Relaxed structures from a DFT study of Y in place of Zr paired with a vacancy of O at the 180° domain wall on (010) in polar orthorhombic (Pca21) ZrO2

They can include metastable forms and reference structures, such as a clean host or a free molecule. Learned potentials proposed many of the starting structures, and made any amorphous part.

The defect with the wall at one place (O175YZr87, charge +1), relaxed in r2SCAN+rVV10:
263
Lattice="5.0826 5.2714 0 -5.0826 5.2714 0 0.0003 -0.0006 55.8337" pbc="T T T"
O -1.32 1.562 0.072
O -3.861 6.349 0.071
O 1.222 6.349 0.071
O -1.32 6.833 0.072
Zr -0.013 2.656 1.258
Zr -2.556 5.254 1.258
Zr 2.527 5.254 1.258
Zr -0.013 7.928 1.258
O 1.235 1.632 2.54
O -1.293 3.675 2.538
O -3.835 4.233 2.538
O 1.248 4.233 2.538
O -1.307 6.276 2.541
O 3.776 6.276 2.541
O 1.235 6.903 2.54
O -1.293 8.946 2.538
Zr 2.503 2.65 3.805
Zr -0.039 5.256 3.805
Zr 5.043 5.256 3.805
Zr 2.503 7.922 3.805
O -1.276 1.56 5.006
O -3.817 6.345 5.005
O 1.266 6.345 5.005
O -1.276 6.832 5.006
O 1.362 3.747 5.156
O -1.18 4.158 5.156
O 3.903 4.158 5.156
O 1.362 9.019 5.156
Zr 0.06 2.524 6.28
Zr -2.482 5.38 6.28
Zr 2.601 5.38 6.28
Zr 0.06 7.795 6.28
O 1.797 1.886 7.324
O -0.744 6.017 7.324
O 4.339 6.017 7.324
O 1.798 7.158 7.324
O -0.777 3.391 7.92
O -3.319 4.512 7.92
O 1.764 4.512 7.92
O -0.777 8.662 7.92
Zr -2.53 2.779 8.958
Zr 2.553 2.779 8.959
Zr 0.011 5.124 8.958
Zr 0.011 10.395 8.958
O -1.246 1.429 9.983
O -3.788 6.473 9.983
O 1.295 6.473 9.983
O -1.247 6.701 9.983
O 1.308 3.842 10.34
O -1.233 4.06 10.34
O 3.849 4.06 10.34
O 1.308 9.114 10.34
Zr 0.026 2.477 11.325
Zr -2.515 5.425 11.325
Zr 2.568 5.425 11.325
Zr 0.027 7.748 11.325
O 1.855 1.927 12.346
O -0.686 5.974 12.345
O 4.397 5.974 12.345
O 1.855 7.2 12.345
O -0.676 3.333 13.045
O -3.216 4.568 13.046
O 1.866 4.568 13.045
O -0.675 8.605 13.046
Zr -2.508 2.794 14.021
Zr 2.576 2.793 14.021
Zr 0.033 5.107 14.02
Zr 0.034 10.379 14.021
O -1.235 1.41 15.036
O -3.779 6.49 15.037
O 1.305 6.491 15.034
O -1.237 6.682 15.034
O 1.322 3.85 15.415
O -1.218 4.048 15.418
O 3.864 4.051 15.418
O 1.323 9.123 15.418
Zr 0.038 2.472 16.374
Zr -2.503 5.426 16.379
Zr 2.576 5.428 16.374
Zr 0.036 7.743 16.377
O -0.688 0.713 17.417
O -0.67 5.973 17.404
O -3.222 7.191 17.41
O 1.865 7.196 17.41
O -0.649 3.329 18.11
O -3.184 4.568 18.11
O 1.888 4.567 18.099
O -0.65 8.604 18.103
Zr -2.466 2.781 19.072
Zr 2.601 2.793 19.07
Zr 0.065 5.104 19.071
Zr 0.063 10.384 19.07
O -1.201 1.43 20.15
O -3.762 6.479 20.116
O 1.336 6.47 20.108
O -1.215 6.685 20.095
O 1.351 3.821 20.46
O -1.179 4.065 20.49
O 3.897 4.08 20.463
O 1.358 9.101 20.459
Zr -2.494 5.411 21.421
Zr 0.068 7.75 21.414
Zr 0.059 2.495 21.47
Zr 2.592 5.419 21.459
O -0.776 6.047 22.513
O -3.306 7.094 22.54
O 1.788 7.144 22.54
O 4.272 6.075 22.645
O -3.17 4.479 23.129
O 1.818 4.497 23.076
O -0.671 8.664 23.067
O -0.656 3.339 23.2
Zr -4.88 5.116 24.101
Zr 0.075 5.176 24.095
Zr -2.371 8.027 24.08
Zr -2.396 2.694 24.178
O 1.388 6.385 25.178
O -3.706 6.439 25.268
O -1.127 6.836 25.26
O 1.414 3.785 25.409
O 3.933 4.207 25.394
O 1.369 8.98 25.44
O -1.166 4.229 25.504
O -1.238 1.528 25.697
Zr 2.488 5.247 26.489
Zr 0.137 2.747 26.624
Zr -2.553 5.336 26.601
Zr 0.062 7.886 26.651
O 1.625 6.857 27.741
O -1.111 6.261 27.781
O 1.258 1.562 27.888
O -3.625 4.192 27.931
O 1.321 4.27 27.903
O -1.22 9.016 27.889
O -1.088 3.395 28.084
Zr -0.054 5.206 29.25
Zr 2.501 2.706 29.256
Y -5.034 5.242 29.283
Zr 2.439 8.003 29.288
O -1.259 1.591 30.332
O -1.182 6.878 30.325
O 1.092 3.704 30.387
O 1.294 6.339 30.371
O 3.609 4.152 30.5
O -1.429 4.272 30.459
O 1.144 8.996 30.532
O -3.713 6.465 30.564
Zr -0.092 2.632 31.746
Zr 2.418 5.264 31.742
Zr -2.668 5.248 31.821
Zr -0.172 7.934 31.783
O -1.482 3.623 32.928
O 1.032 4.281 32.884
O -4.024 4.277 32.99
O -1.38 6.329 33.007
O 3.705 6.299 32.975
O 1.148 6.887 33.013
O -1.486 8.922 32.991
O 1.119 1.623 33.113
Zr 2.463 2.593 34.349
Zr -0.068 5.323 34.307
Zr 4.986 5.35 34.339
Zr 2.442 7.883 34.3
O 1.139 3.745 35.429
O -1.395 4.199 35.436
O 3.687 4.2 35.479
O 1.146 9.008 35.464
O -1.42 1.528 35.587
O 1.122 6.406 35.607
O -1.414 6.782 35.617
O -3.969 6.412 35.669
Zr -0.15 2.758 36.776
Zr -2.687 5.151 36.784
Zr 2.381 5.169 36.788
Zr -0.151 8.038 36.788
O -1.898 3.374 37.772
O 3.175 3.38 37.781
O 0.636 4.533 37.772
O 0.649 9.799 37.794
O 0.704 1.887 38.391
O -1.826 6.039 38.381
O 3.263 6.041 38.373
O 0.724 7.139 38.371
Zr -0.075 0.156 39.465
Zr -0.078 5.424 39.462
Zr -2.622 7.763 39.463
Zr 2.465 7.764 39.461
O 1.168 3.845 40.439
O -1.373 4.072 40.437
O 3.71 4.074 40.439
O 1.17 9.112 40.443
O -1.356 1.429 40.8
O -3.895 6.489 40.805
O 1.188 6.489 40.797
O -1.353 6.697 40.799
Zr -0.085 2.798 41.828
Zr -2.626 5.116 41.829
Zr 2.455 5.118 41.827
Zr -0.086 8.07 41.828
O -1.916 3.339 42.803
O 3.165 3.339 42.802
O 0.624 4.577 42.802
O 0.625 9.848 42.804
O 0.643 1.934 43.505
O -1.897 5.982 43.504
O 3.185 5.981 43.504
O 0.645 7.204 43.503
Zr -0.066 0.164 44.524
Zr -0.066 5.436 44.524
Zr -2.608 7.75 44.524
Zr 2.475 7.75 44.524
O 1.193 3.86 45.493
O -1.348 4.054 45.493
O 3.734 4.055 45.493
O 1.193 9.131 45.493
O -1.338 1.417 45.876
O -3.879 6.497 45.876
O 1.203 6.497 45.876
O -1.338 6.688 45.876
Zr -0.064 2.8 46.878
Zr -2.606 5.114 46.878
Zr 2.477 5.114 46.878
Zr -0.064 8.072 46.878
O -1.897 3.34 47.865
O 3.186 3.34 47.865
O 0.645 4.573 47.865
O 0.645 9.845 47.865
O 0.647 1.936 48.566
O -1.894 5.978 48.566
O 3.189 5.977 48.566
O 0.648 7.207 48.566
Zr -0.064 0.16 49.574
Zr -0.064 5.431 49.574
Zr -2.605 7.753 49.574
Zr 2.477 7.753 49.574
O 1.199 3.848 50.57
O -1.342 4.064 50.57
O 3.741 4.064 50.57
O 1.199 9.12 50.57
O -1.337 1.435 50.928
O -3.878 6.478 50.928
O 1.205 6.478 50.928
O -1.337 6.706 50.928
Zr -0.05 2.784 51.941
Zr -2.591 5.128 51.94
Zr 2.491 5.128 51.94
Zr -0.05 8.056 51.941
O -1.8 3.398 52.992
O -4.341 4.514 52.992
O 0.741 4.514 52.992
O -1.8 8.669 52.992
O 0.696 1.892 53.587
O -1.845 6.02 53.586
O 3.237 6.02 53.586
O 0.696 7.163 53.587
Zr -0.107 0.113 54.619
Zr 2.435 2.526 54.619
Zr -0.107 5.385 54.619
Zr 2.435 7.798 54.619
O 1.142 3.753 55.757
O -1.399 4.157 55.756
O 3.684 4.157 55.756
O 1.142 9.024 55.757

The defect with the wall at one place (O175YZr87, charge +1), relaxed in r2SCAN+rVV10:
263
Lattice="5.0826 5.2714 0 -5.0826 5.2714 0 0.0003 -0.0006 55.8337" pbc="T T T"
O -1.33 1.563 0.072
O -3.872 6.35 0.072
O 1.211 6.35 0.072
O -1.33 6.834 0.072
Zr -0.024 2.659 1.256
Zr -2.565 5.255 1.256
Zr 2.518 5.255 1.256
Zr -0.024 7.93 1.256
O 1.223 1.635 2.541
O -1.302 3.679 2.538
O -3.843 4.236 2.538
O 1.239 4.236 2.538
O -1.318 6.28 2.541
O 3.764 6.28 2.541
O 1.223 6.906 2.541
O -1.302 8.951 2.538
Zr 2.494 2.655 3.802
Zr -0.047 5.262 3.802
Zr 5.036 5.262 3.802
Zr 2.494 7.926 3.802
O -1.284 1.567 5.004
O -3.826 6.351 5.004
O 1.257 6.351 5.004
O -1.284 6.838 5.004
O 1.356 3.754 5.155
O -1.185 4.164 5.155
O 3.897 4.164 5.155
O 1.356 9.025 5.155
Zr 0.053 2.531 6.276
Zr -2.488 5.387 6.276
Zr 2.594 5.387 6.276
Zr 0.053 7.802 6.276
O 1.791 1.894 7.321
O -0.75 6.024 7.321
O 4.332 6.024 7.321
O 1.791 7.166 7.321
O -0.782 3.398 7.918
O -3.324 4.521 7.918
O 1.759 4.521 7.918
O -0.782 8.669 7.918
Zr -2.536 2.787 8.954
Zr 2.546 2.787 8.954
Zr 0.005 5.132 8.954
Zr 0.005 10.403 8.954
O -1.253 1.437 9.979
O -3.794 6.482 9.979
O 1.288 6.482 9.979
O -1.253 6.709 9.979
O 1.302 3.851 10.337
O -1.239 4.068 10.337
O 3.844 4.068 10.338
O 1.303 9.123 10.338
Zr 0.02 2.486 11.32
Zr -2.521 5.434 11.319
Zr 2.562 5.434 11.32
Zr 0.021 7.757 11.32
O 1.85 1.937 12.341
O -0.691 5.983 12.34
O 4.391 5.983 12.341
O 1.85 7.209 12.34
O -0.68 3.342 13.042
O -3.22 4.579 13.043
O 1.862 4.579 13.042
O -0.679 8.613 13.042
Zr -2.514 2.804 14.015
Zr 2.57 2.803 14.014
Zr 0.027 5.117 14.014
Zr 0.028 10.388 14.015
O -1.242 1.419 15.029
O -3.785 6.501 15.031
O 1.298 6.502 15.028
O -1.243 6.69 15.028
O 1.316 3.861 15.411
O -1.224 4.057 15.413
O 3.858 4.059 15.413
O 1.317 9.134 15.414
Zr 0.032 2.482 16.366
Zr -2.509 5.437 16.37
Zr 2.57 5.439 16.366
Zr 0.03 7.753 16.369
O -0.687 0.72 17.406
O 1.861 1.933 17.401
O -0.673 5.981 17.394
O 1.863 7.208 17.401
O -0.652 3.338 18.106
O -3.188 4.58 18.105
O 1.888 4.581 18.097
O -0.653 8.611 18.101
Zr -2.476 2.795 19.063
Zr 2.594 2.804 19.064
Zr 0.057 5.114 19.064
Zr 0.054 10.391 19.061
O -1.211 1.433 20.129
O -3.771 6.492 20.098
O 1.327 6.488 20.098
O -1.223 6.691 20.083
O 1.343 3.842 20.455
O -1.188 4.068 20.482
O 3.889 4.082 20.464
O 1.35 9.118 20.458
Zr 0.055 2.499 21.445
Zr -2.5 5.424 21.412
Zr 2.589 5.436 21.443
Zr 0.061 7.76 21.406
O -0.746 6.033 22.482
O -3.266 7.143 22.487
O 1.817 7.176 22.517
O 4.31 6.062 22.602
O -3.166 4.518 23.142
O 1.836 4.53 23.087
O -0.656 8.654 23.083
O -0.648 3.336 23.19
Zr -4.919 5.12 24.115
Zr 0.06 5.168 24.084
Zr -2.396 8.049 24.067
Zr -2.409 2.734 24.168
O 1.372 6.415 25.159
O -3.708 6.485 25.199
O -1.148 6.807 25.22
O 1.4 3.823 25.414
O 3.919 4.178 25.417
O -1.166 4.192 25.502
O 1.367 9.022 25.462
O -1.204 1.494 25.626
Zr 2.483 5.284 26.47
Zr 0.157 2.714 26.584
Zr -2.533 5.389 26.553
Zr 0.076 7.815 26.607
O -0.937 6.132 27.668
O 1.74 6.916 27.657
O 1.388 1.585 27.786
O -1.106 8.914 27.931
O -3.451 4.249 27.99
O 1.438 4.283 27.962
O -0.937 3.295 28.157
Zr -2.611 2.745 29.282
Zr 2.492 2.75 29.279
Zr -0.063 5.118 29.26
Y 0.067 10.43 29.268
O -1.238 6.738 30.242
O -1.282 1.474 30.254
O 1.26 6.402 30.268
O -3.731 6.505 30.405
O 1.205 3.811 30.511
O 3.716 4.007 30.587
O -1.322 4.107 30.559
O 1.244 9.08 30.597
Zr -0.034 2.499 31.671
Zr -2.558 5.404 31.715
Zr 2.513 5.386 31.652
Zr -0.053 7.783 31.669
O 4.213 6.047 32.682
O -0.872 6.078 32.717
O 1.676 7.128 32.692
O 1.628 1.84 32.794
O -0.891 3.438 33.221
O 1.655 4.479 33.213
O -3.414 4.49 33.262
O -0.862 8.698 33.256
Zr -2.564 2.736 34.33
Zr -0.006 5.167 34.342
Zr -0.007 10.463 34.343
Zr 2.541 2.742 34.353
O -1.216 1.552 35.424
O 1.325 6.366 35.434
O -3.772 6.369 35.486
O -1.22 6.811 35.452
O 1.184 3.707 35.582
O -1.355 4.208 35.586
O 3.731 4.223 35.593
O 1.183 8.973 35.592
Zr -0.106 2.625 36.822
Zr -2.646 5.269 36.833
Zr 2.428 5.278 36.829
Zr -0.11 7.911 36.829
O -1.422 3.634 38.042
O 1.115 4.269 38.04
O -1.426 8.91 38.045
O 1.183 1.601 38.09
O -3.963 4.267 38.051
O -1.353 6.309 38.077
O 3.735 6.308 38.06
O 1.192 6.87 38.064
Zr 2.468 2.603 39.378
Zr -0.075 5.302 39.373
Zr 5.009 5.311 39.376
Zr 2.464 7.879 39.371
O 1.158 3.718 40.527
O -1.383 4.192 40.526
O 3.701 4.194 40.529
O 1.159 8.99 40.53
O -1.426 1.518 40.672
O -3.97 6.393 40.689
O 1.115 6.394 40.674
O -1.427 6.787 40.683
Zr -0.149 2.748 41.84
Zr -2.69 5.159 41.842
Zr 2.39 5.16 41.84
Zr -0.15 8.022 41.841
O -1.889 3.382 42.849
O 0.652 4.526 42.848
O 3.193 3.384 42.85
O 0.654 9.797 42.853
O 0.721 1.872 43.442
O -1.819 6.038 43.442
O 3.265 6.04 43.437
O 0.724 7.14 43.438
Zr -0.076 0.149 44.517
Zr -0.076 5.419 44.517
Zr -2.617 7.761 44.517
Zr 2.466 7.761 44.517
O 1.173 3.838 45.507
O -1.368 4.071 45.507
O 3.715 4.072 45.507
O 1.174 9.109 45.508
O -1.357 1.428 45.862
O -3.897 6.482 45.864
O 1.185 6.481 45.862
O -1.356 6.699 45.863
Zr -0.083 2.792 46.883
Zr -2.624 5.117 46.883
Zr 2.458 5.117 46.883
Zr -0.083 8.064 46.883
O -1.903 3.344 47.875
O 3.18 3.344 47.875
O 0.638 4.566 47.875
O 0.639 9.837 47.875
O 0.647 1.928 48.562
O -1.894 5.982 48.562
O 3.189 5.982 48.562
O 0.647 7.199 48.562
Zr -0.074 0.157 49.575
Zr -0.074 5.428 49.575
Zr -2.616 7.753 49.575
Zr 2.467 7.753 49.575
O 1.189 3.845 50.575
O -1.352 4.065 50.575
O 3.73 4.065 50.575
O 1.189 9.116 50.575
O -1.348 1.435 50.929
O -3.889 6.475 50.929
O 1.193 6.475 50.929
O -1.348 6.707 50.929
Zr -0.061 2.783 51.942
Zr -2.602 5.127 51.942
Zr 2.481 5.128 51.942
Zr -0.061 8.054 51.942
O -1.808 3.399 52.995
O 3.275 3.399 52.995
O -4.349 4.512 52.995
O 0.734 4.512 52.995
O 0.688 1.89 53.587
O -1.854 6.021 53.587
O 3.229 6.021 53.587
O 0.688 7.162 53.587
Zr 2.425 2.527 54.619
Zr -0.116 5.385 54.619
Zr 4.967 5.385 54.619
Zr 2.425 7.798 54.619
O 1.134 3.754 55.757
O -1.407 4.158 55.757
O 3.675 4.158 55.757
O 1.134 9.025 55.757
